Relaxed crystal structures

S (Pbcn), relaxed in r2SCAN+D4:
{"group": "Pbcn", "cell": {"a": 18.869, "b": 13.139, "c": 8.396}, "sites": [["S", "8d", 0.0531, 0.2092, 0.2221], ["S", "8d", 0.0544, 0.473, 0.2265], ["S", "8d", 0.0708, 0.1097, 0.0378], ["S", "8d", 0.0925, 0.0292, 0.64], ["S", "8d", 0.0915, 0.29, 0.6456], ["S", "8d", 0.0932, 0.3965, 0.8261], ["S", "8d", 0.1816, 0.3105, 0.5122], ["S", "8d", 0.1933, 0.0211, 0.7365], ["S", "8d", 0.2368, 0.2577, 0.1347], ["S", "8d", 0.2375, 0.4106, 0.0805]]}

C2S7Cl6 (P-1), relaxed in r2SCAN+D4:
{"group": "P-1", "cell": {"a": 5.708, "b": 11.018, "c": 12.598, "alpha": 104.38, "beta": 92.8, "gamma": 96.25}, "sites": [["C", "2i", 0.009, 0.0355, 0.3187], ["C", "2i", 0.4311, 0.4561, 0.6756], ["S", "2i", 0.0758, 0.0092, 0.8293], ["S", "2i", 0.0862, 0.1365, 0.119], ["S", "2i", 0.1521, 0.7332, 0.8718], ["S", "2i", 0.2154, 0.7293, 0.1349], ["S", "2i", 0.2786, 0.5437, 0.1145], ["S", "2i", 0.3746, 0.7926, 0.0127], ["S", "2i", 0.3897, 0.4537, 0.8188], ["Cl", "2i", 0.0932, 0.8203, 0.613], ["Cl", "2i", 0.1352, 0.0924, 0.6372], ["Cl", "2i", 0.1383, 0.4569, 0.6214], ["Cl", "2i", 0.3192, 0.0499, 0.3479], ["Cl", "2i", 0.3877, 0.4066, 0.3347], ["Cl", "2i", 0.4497, 0.6798, 0.3985]]}

P4O6S4 (I-4c2), relaxed in r2SCAN+D4:
{"group": "I-4c2", "cell": {"a": 8.914, "c": 13.556}, "sites": [["P", "16i", 0.0486, 0.1529, 0.0746], ["O", "8f", 0, 0, 0.1307], ["O", "16i", 0.0896, 0.1763, 0.4991], ["S", "16i", 0.0991, 0.3164, 0.1538]]}
